Computed properties of Ag4SnTe4 (I-42m)

This crystal was built from Ag4TiTe4 (I-42m; itself a constructed crystal) by replacing Ti by Sn.

Structure relaxed by r2SCAN in the program VASP. Also run on that structure: the hybrid HSE06 (VASP). Relaxed separately: PBEsol (VASP) and the machine-learned potential PET-OMat-S.

Computing times, on virtual CPUs of a shared Intel Xeon server
Method | k-points | One run
r2SCAN (VASP) | 7×7×7 | not given
r2SCAN (GPAW) | 7×7×7 | 9.5 min on 8 CPUs
PBEsol (VASP) | 7×7×7 | not given
HSE06 (VASP) | 6×6×6 | not given
PET-OMat-S | n/a | under 1 s on 1 CPU
One run is the wall time to compute the 9-atom cell from scratch, at fixed geometry with those k-points, plus any analysis of its bands, orbitals and charges, which differs between methods. HSE06 (VASP) takes its exact exchange from every second k-point along each axis.

HSE06 tends to make a metal's bands too wide and its moments too large, so a GGA is often nearer to measurement. The density of states is a broadened average over interpolated bands, and can be 20% or more from the value at the Fermi level itself.

Property | Method and value
Formation energy (eV/atom) | r2SCAN gives −0.025, PBEsol gives 0.015, PET-OMat-S gives −0.048
Volume per atom (Å³) | r2SCAN gives 30.34, PBEsol gives 28.41, PET-OMat-S gives 30.76
Bulk modulus (GPa) | PET-OMat-S gives 32
Density of states at E_F (states/eV per atom) | r2SCAN gives 0.46, HSE06 gives 0.30, PBEsol gives 0.46

It has no band gap in r2SCAN, and the states at the Fermi level are mainly Te p and Ag d. It has none in HSE06 either.

At 0 K, PET-OMat-S finds no imaginary vibration in a supercell of 72 atoms.

The crystal is tetragonal (I-42m). Its primitive cell in extended XYZ format, in Å:
9
Lattice="-3.1877 3.1877 6.7179 3.1877 -3.1877 6.7179 3.1877 3.1877 -6.7179" pbc="T T T"
Sn 0 0 0
Ag 3.188 0 0
Ag 0 3.188 0
Ag 0 0 3.089
Ag 0 0 10.347
Te -1.476 1.476 8.443
Te 1.476 1.476 4.993
Te 1.476 -1.476 8.443
Te 1.712 1.712 -1.725